Relaxed structures from a DFT study of interstitial H in amorphous In-Ga-Zn oxide (In:Ga:Zn = 2:1:1)

They can include metastable forms and reference structures, such as a clean host or a free molecule. Learned potentials proposed many of the starting structures, and made any amorphous part.

A periodic cell (Ga18HIn36O99Zn18, charge -1), relaxed in r2SCAN:
172
Lattice="13.0015 0 0 0 13.0015 0 0 0 13.0015" pbc="T T T"
O 0.458 0.455 0.053
O 3.177 1.706 0.068
Zn 7.055 2.936 0.099
In 5.514 6.048 0.086
O 12.061 6.364 0.106
O 0.735 4.183 0.238
In 2.768 3.688 0.258
In 9.619 12.535 0.435
Ga 2.152 12.688 0.421
O 6.591 1.026 0.559
O 7.609 6.313 0.649
In 1.127 6.4 0.553
In 4.019 8.51 0.632
O 9.628 8.731 0.647
O 11.326 11.345 0.571
Ga 7.907 8.144 0.691
O 4.359 10.581 0.793
O 5.602 4.105 0.859
Ga 9.068 5.201 0.979
O 3.174 5.633 0.957
Zn 4.718 1.311 1.154
O 1.978 8.292 1.184
O 11.32 3.546 1.281
O 1.136 11.285 1.327
Ga 9.967 2.36 1.44
O 8.405 3.529 1.594
O 12.19 8.622 1.675
O 3.259 0.032 1.901
Ga 0.822 9.545 1.855
In 12.53 12.656 1.889
O 10.587 0.706 2.102
O 8.938 11.368 2.059
O 7.072 8.795 2.222
In 10.498 9.807 2.241
In 0.157 3.595 2.339
O 2.432 3.45 2.382
O 10.018 5.962 2.354
Zn 11.762 6.787 2.506
Zn 6.931 0.706 2.574
O 0.456 5.721 2.595
H 2.394 7.602 2.644
O 0.397 1.466 2.729
Zn 7.288 10.632 2.737
O 5.493 2.05 2.825
In 4.178 11.324 2.777
In 6.33 3.99 2.896
Ga 3.049 5.234 2.864
Zn 2.412 1.54 2.966
In 5.578 7.633 3.216
O 6.098 12.035 3.194
O 4.232 9.205 3.304
O 4.869 5.573 3.434
O 2.65 7.049 3.418
O 11.541 11.31 3.416
O 7.507 5.491 3.746
O 0.954 9.549 3.7
O 8.36 1.128 3.786
In 9.71 12.448 3.82
Ga 9.329 5.34 3.932
O 9.894 8.644 3.867
O 10.053 3.686 4.346
O 0.678 12.406 4.484
O 3.19 1.163 4.63
Zn 5.023 1.641 4.714
O 12.955 3.408 4.67
O 2.52 4.826 4.704
In 0.979 6.404 4.691
O 11.887 6.478 4.687
Ga 12.919 10.719 4.718
O 8.245 11.122 4.704
O 3.442 11.373 4.706
In 12.689 1.248 4.771
Zn 8.306 9.171 4.824
In 2.738 9.371 4.904
Ga 9.366 2.106 5.013
O 10.718 0.821 5.13
O 5.939 3.454 5.067
O 6.611 7.997 5.073
Zn 11.553 4.565 5.398
In 4.459 4.84 5.524
Zn 6.692 11.922 5.487
Ga 2.346 12.695 5.47
O 9.397 6.163 5.622
Zn 7.407 6.286 5.579
In 10.747 7.979 5.729
O 5.877 0.506 6.018
O 1.653 7.888 5.951
O 11.895 9.794 5.978
O 1.174 1.325 6.242
In 1.504 3.461 6.231
O 1.461 10.75 6.345
O 8.929 8.727 6.636
O 8.661 2.323 6.67
O 3.588 3.343 6.741
Zn 7.001 3.317 6.67
O 0.942 5.488 6.744
O 3.869 9.074 6.707
In 5.853 8.713 6.91
O 4.713 6.294 6.985
O 6.74 10.618 7.134
O 7.343 5.232 7.225
O 11.245 4.504 7.31
In 2.728 6.943 7.418
O 3.061 12.68 7.397
In 4.937 0.728 7.835
In 9.386 5.508 7.807
In 12.91 10.397 7.761
O 10.806 7.122 7.904
In 9.009 10.327 7.851
In 3.017 10.6 7.895
O 9.469 12.289 8.102
O 12.645 12.51 8.092
O 6.421 2.317 8.237
In 1.305 0.84 8.28
In 8.276 1.027 8.314
O 0.52 2.875 8.28
In 12.645 5.953 8.285
Ga 3.732 3.624 8.529
O 2.522 5.008 8.811
O 6.137 8.029 8.841
O 11.026 10.1 8.764
O 3.439 1.819 8.937
In 6.118 5.991 8.879
O 6.488 12.775 8.941
In 11.486 3.178 8.971
Ga 6.315 10.961 9.037
Ga 11.072 12.666 9.002
O 10.42 1.416 9.098
O 12.992 7.854 9.136
O 1.438 10.309 9.218
O 4.598 10.394 9.219
O 3.017 7.676 9.317
Ga 11.201 8.345 9.314
O 9.591 4.095 9.438
O 5.186 4.251 9.447
O 7.858 10.028 9.627
O 8.092 6.269 9.728
Zn 1.217 3.711 9.946
Ga 6.397 2.869 10.075
O 12.539 4.776 10.079
Zn 4.656 8.531 10.082
O 7.973 1.642 10.337
O 1.24 1.27 10.379
Zn 8.118 8.113 10.351
In 1.472 8.669 10.545
In 3.176 5.859 10.619
O 10.138 8.032 10.746
Ga 8.683 4.886 10.821
O 11.653 12.608 10.835
In 3.286 1.417 11.019
Zn 9.789 1.827 11.019
O 5.353 1.692 11.059
O 2.783 3.752 11.137
O 5.084 6.526 11.068
O 11.69 2.495 11.28
O 5.887 11.387 11.337
Ga 12.779 0.999 11.448
O 7.185 3.977 11.405
In 6.824 0.256 11.513
O 1.684 6.848 11.609
O 3.551 9.244 11.598
O 12.791 9.349 11.695
Zn 7.622 10.404 11.66
Zn 12.171 11.084 11.846
O 8.511 12.026 11.824
O 3.024 12.344 11.815
Ga 4.222 10.956 11.952
O 7.211 8.625 12.057
In 11.874 4.409 12.27
O 9.78 4.965 12.286
In 11.278 8.151 12.52
O 9.362 1.562 12.877

A periodic cell (Ga18HIn36O99Zn18, charge -1), relaxed in HSE06:
172
Lattice="13.0015 0 0 0 13.0015 0 0 0 13.0015" pbc="T T T"
O 0.459 0.47 0.053
O 3.204 1.738 0.054
Zn 7.055 2.973 0.112
In 5.522 6.077 0.106
O 12.072 6.369 0.084
In 2.734 3.69 0.244
O 0.724 4.191 0.229
In 9.615 12.515 0.422
Ga 2.133 12.673 0.434
O 11.322 11.351 0.547
O 6.591 1.065 0.566
In 1.119 6.394 0.558
In 3.978 8.487 0.587
O 7.621 6.325 0.652
Ga 7.912 8.153 0.703
O 9.644 8.706 0.668
O 4.266 10.547 0.825
O 5.639 4.153 0.886
Ga 9.069 5.205 0.981
O 3.159 5.614 0.952
Zn 4.714 1.323 1.164
O 1.96 8.29 1.188
O 11.343 3.521 1.268
O 1.102 11.293 1.334
Ga 9.979 2.351 1.399
O 8.441 3.52 1.567
O 12.191 8.627 1.69
O 3.249 0.038 1.893
Ga 0.82 9.55 1.868
In 12.5 12.671 1.858
O 8.953 11.354 2.045
O 10.57 0.697 2.081
O 7.049 8.797 2.218
In 10.5 9.803 2.243
In 0.158 3.589 2.339
O 2.411 3.446 2.368
O 10.027 5.936 2.365
Zn 11.762 6.788 2.526
Zn 6.915 0.722 2.588
O 0.442 5.708 2.59
H 2.376 7.594 2.631
O 0.371 1.45 2.739
Zn 7.29 10.645 2.726
O 5.483 2.069 2.839
Ga 3.046 5.232 2.849
In 4.157 11.317 2.784
In 6.296 4.005 2.918
Zn 2.39 1.532 2.965
O 6.072 12.036 3.14
In 5.554 7.666 3.231
O 4.867 5.603 3.438
O 2.633 7.033 3.392
O 4.233 9.217 3.391
O 11.54 11.322 3.395
O 0.963 9.577 3.708
O 8.364 1.119 3.781
O 7.528 5.429 3.763
In 9.703 12.45 3.795
Ga 9.341 5.306 3.938
O 9.909 8.663 3.877
O 10.062 3.669 4.381
O 3.147 1.186 4.645
O 0.658 12.41 4.564
Zn 4.986 1.656 4.726
O 12.961 3.404 4.663
O 2.52 4.819 4.684
In 0.998 6.391 4.688
O 11.915 6.488 4.702
Ga 12.894 10.73 4.696
O 8.218 11.132 4.657
O 3.417 11.398 4.696
In 12.685 1.252 4.779
Zn 8.323 9.192 4.854
In 2.72 9.405 4.949
Ga 9.367 2.084 5.014
O 10.719 0.805 5.107
O 5.903 3.474 5.089
O 6.631 7.978 5.071
Zn 11.568 4.564 5.405
In 4.434 4.859 5.525
Zn 6.664 11.904 5.482
Ga 2.341 12.704 5.489
O 9.418 6.16 5.615
Zn 7.429 6.268 5.57
In 10.769 7.983 5.718
O 1.694 7.855 5.94
O 5.824 0.482 6.005
O 11.919 9.796 5.975
In 1.503 3.463 6.224
O 1.145 1.361 6.264
O 1.492 10.734 6.382
O 8.996 8.755 6.637
O 8.628 2.271 6.656
Zn 6.998 3.319 6.679
O 0.945 5.474 6.745
O 3.854 9.107 6.739
O 3.564 3.383 6.752
In 5.808 8.652 6.876
O 4.708 6.324 6.951
O 6.729 10.548 7.063
O 7.366 5.238 7.241
O 11.251 4.493 7.317
In 2.735 6.947 7.436
O 3.045 12.698 7.412
In 4.933 0.729 7.836
In 9.406 5.507 7.8
In 12.922 10.425 7.751
O 10.823 7.105 7.908
In 9.075 10.305 7.891
In 3.016 10.621 7.933
O 9.486 12.273 8.123
O 12.658 12.52 8.097
O 6.417 2.296 8.231
In 1.305 0.865 8.285
In 8.264 0.997 8.306
O 0.52 2.884 8.315
In 12.648 5.931 8.274
Ga 3.738 3.636 8.539
O 2.548 5.036 8.823
O 6.103 8.016 8.81
O 11.067 10.064 8.761
O 3.453 1.834 8.941
In 6.145 5.994 8.906
Ga 6.334 10.93 8.909
O 6.495 12.738 8.863
In 11.492 3.189 8.988
Ga 11.088 12.701 8.994
O 10.421 1.433 9.077
O 0.009 7.801 9.15
O 1.428 10.286 9.222
O 4.621 10.43 9.225
O 3.014 7.681 9.325
Ga 11.239 8.316 9.317
O 9.605 4.117 9.433
O 5.219 4.249 9.415
O 7.843 10.017 9.597
O 8.095 6.277 9.752
Zn 1.223 3.751 9.947
Ga 6.401 2.846 10.061
O 12.535 4.79 10.08
Zn 4.649 8.56 10.056
O 7.968 1.602 10.317
O 1.262 1.23 10.38
Zn 8.169 8.11 10.397
In 1.46 8.654 10.541
In 3.188 5.875 10.632
O 10.17 8.039 10.748
Ga 8.691 4.881 10.82
O 11.664 12.621 10.819
In 3.291 1.413 11.02
O 5.354 1.666 11.029
Zn 9.792 1.801 10.997
O 2.783 3.771 11.132
O 5.094 6.496 11.084
O 11.706 2.5 11.266
Ga 12.793 1.004 11.441
O 7.21 3.942 11.381
O 5.857 11.439 11.436
In 6.829 0.271 11.557
O 1.723 6.871 11.637
O 3.559 9.259 11.587
Zn 7.552 10.425 11.617
O 12.776 9.34 11.678
Zn 12.161 11.081 11.823
O 8.493 12.022 11.831
O 3.007 12.35 11.837
Ga 4.201 10.967 11.989
O 7.24 8.634 12.065
In 11.869 4.409 12.272
O 9.783 4.967 12.288
In 11.285 8.15 12.529
O 9.395 1.528 12.851

A periodic cell (Ga18In36O99Zn18), relaxed in r2SCAN:
171
Lattice="13.0015 0 0 0 13.0015 0 0 0 13.0015" pbc="T T T"
O 0.441 0.412 0.07
O 3.186 1.818 0.102
O 12.027 6.378 0.123
Zn 7.312 2.662 0.19
In 2.866 3.83 0.335
O 0.791 4.245 0.263
Ga 2.121 12.667 0.443
O 7.634 6.212 0.507
Ga 7.871 8.056 0.487
O 6.603 0.833 0.607
In 1.11 6.467 0.583
O 9.54 8.765 0.58
In 9.514 12.566 0.56
O 11.234 11.375 0.654
O 5.631 3.88 0.809
Ga 9.156 5.167 0.949
In 3.748 8.791 0.913
O 4.585 10.745 0.89
O 3.189 5.859 1.041
O 1.763 8.433 1.011
Zn 4.752 1.37 1.105
O 11.327 3.606 1.307
O 1.122 11.28 1.388
Ga 10.013 2.391 1.524
O 8.43 3.563 1.671
O 12.056 8.623 1.693
O 3.25 0.082 1.87
Ga 0.663 9.555 1.908
O 6.894 8.643 1.952
In 12.531 12.656 1.978
O 10.569 0.714 2.131
In 10.376 9.805 2.241
O 8.771 11.354 2.167
In 0.204 3.647 2.348
O 9.972 6.03 2.336
O 2.48 3.55 2.418
Zn 7.034 10.496 2.357
Zn 11.766 6.782 2.526
O 0.493 5.758 2.622
Zn 6.913 0.601 2.657
O 0.416 1.536 2.714
O 5.521 1.994 2.836
In 6.269 3.991 2.889
Ga 2.927 5.457 2.944
In 4.156 11.481 2.859
Zn 2.434 1.607 2.965
O 4.323 9.011 2.962
In 5.745 7.47 3.29
O 4.81 5.565 3.415
O 11.458 11.277 3.431
O 6.167 11.868 3.368
O 7.388 5.659 3.689
O 2.582 7.156 3.716
O 0.841 9.513 3.732
O 8.35 1.096 3.826
Ga 9.225 5.394 3.882
O 9.722 8.679 3.873
In 9.709 12.426 3.943
O 9.956 3.735 4.291
O 0.606 12.418 4.324
O 3.253 0.887 4.517
Zn 4.984 1.647 4.732
O 12.921 3.437 4.695
O 11.84 6.513 4.675
In 2.709 9.065 4.703
Ga 12.883 10.731 4.746
O 3.312 11.109 4.65
In 12.707 1.29 4.761
O 2.459 4.779 4.762
In 0.927 6.472 4.81
Zn 8.263 9.364 4.9
Ga 9.355 2.134 5.007
O 5.904 3.477 5.031
O 10.738 0.895 5.138
O 6.589 8.127 5.109
O 8.517 11.269 5.235
Zn 11.486 4.585 5.341
Ga 2.258 12.558 5.438
In 4.391 4.829 5.522
Zn 6.746 11.978 5.51
O 9.367 6.165 5.583
Zn 7.427 6.445 5.628
In 10.672 8.01 5.713
O 5.902 0.567 6.032
O 11.818 9.82 5.987
O 1.228 1.29 6.199
O 1.445 8.024 6.153
In 1.477 3.475 6.271
O 1.333 10.963 6.326
Zn 6.969 3.301 6.626
O 3.803 9.002 6.601
O 8.672 2.391 6.671
O 8.848 8.699 6.673
O 3.604 3.294 6.767
O 0.944 5.51 6.806
O 4.658 6.268 7.003
In 5.788 8.804 6.976
O 6.652 10.689 7.141
O 7.324 5.236 7.153
O 11.248 4.495 7.274
In 2.688 6.998 7.448
O 3.095 12.648 7.403
In 9.373 5.461 7.744
In 8.959 10.453 7.683
In 4.933 0.723 7.838
In 12.844 10.426 7.762
In 2.972 10.55 7.796
O 10.744 7.11 7.874
O 6.444 2.338 8.246
O 9.45 12.356 8.168
O 12.635 12.54 8.159
In 1.339 0.815 8.266
In 8.302 1.097 8.328
O 0.552 2.851 8.261
In 12.589 5.981 8.284
Ga 3.762 3.623 8.554
In 6.078 5.966 8.748
O 10.954 10.127 8.726
O 2.555 5.002 8.836
In 11.513 3.175 8.942
O 6.123 8.002 8.862
O 3.473 1.819 8.989
O 6.476 12.815 8.997
O 10.426 1.453 9.146
O 4.579 10.303 9.122
Ga 6.273 10.994 9.08
Ga 11.057 12.688 9.056
O 12.877 7.858 9.164
O 1.421 10.259 9.155
Ga 11.082 8.372 9.273
O 9.601 4.092 9.387
O 3.002 7.714 9.376
O 5.222 4.252 9.504
O 7.863 10.064 9.538
O 8.016 6.213 9.711
Zn 1.255 3.699 9.942
Ga 6.411 2.845 10.085
O 12.557 4.746 10.061
Zn 8.025 8.118 10.152
Zn 4.662 8.55 10.167
O 1.254 1.307 10.393
O 7.994 1.681 10.385
In 1.337 8.662 10.517
In 3.101 5.912 10.653
O 10.05 7.997 10.713
Ga 8.757 4.9 10.771
O 11.614 12.649 10.887
In 3.291 1.467 11.079
O 5.383 1.712 11.13
Zn 9.828 1.811 11.086
O 5.031 6.539 11.121
O 2.813 3.822 11.196
O 5.924 11.336 11.238
O 11.695 2.493 11.35
In 6.825 0.213 11.459
Ga 12.799 1.005 11.469
O 7.234 3.986 11.457
O 1.571 6.873 11.591
Zn 7.742 10.375 11.557
O 12.682 9.396 11.669
O 3.724 9.235 11.801
O 7.172 8.61 11.901
Zn 12.064 11.122 11.933
O 8.532 12.031 11.87
O 3.084 12.352 11.879
Ga 4.323 10.993 12.037
O 9.826 4.913 12.249
In 11.944 4.424 12.264
In 5.974 5.401 12.485
In 11.216 8.141 12.488
O 9.25 1.648 12.961
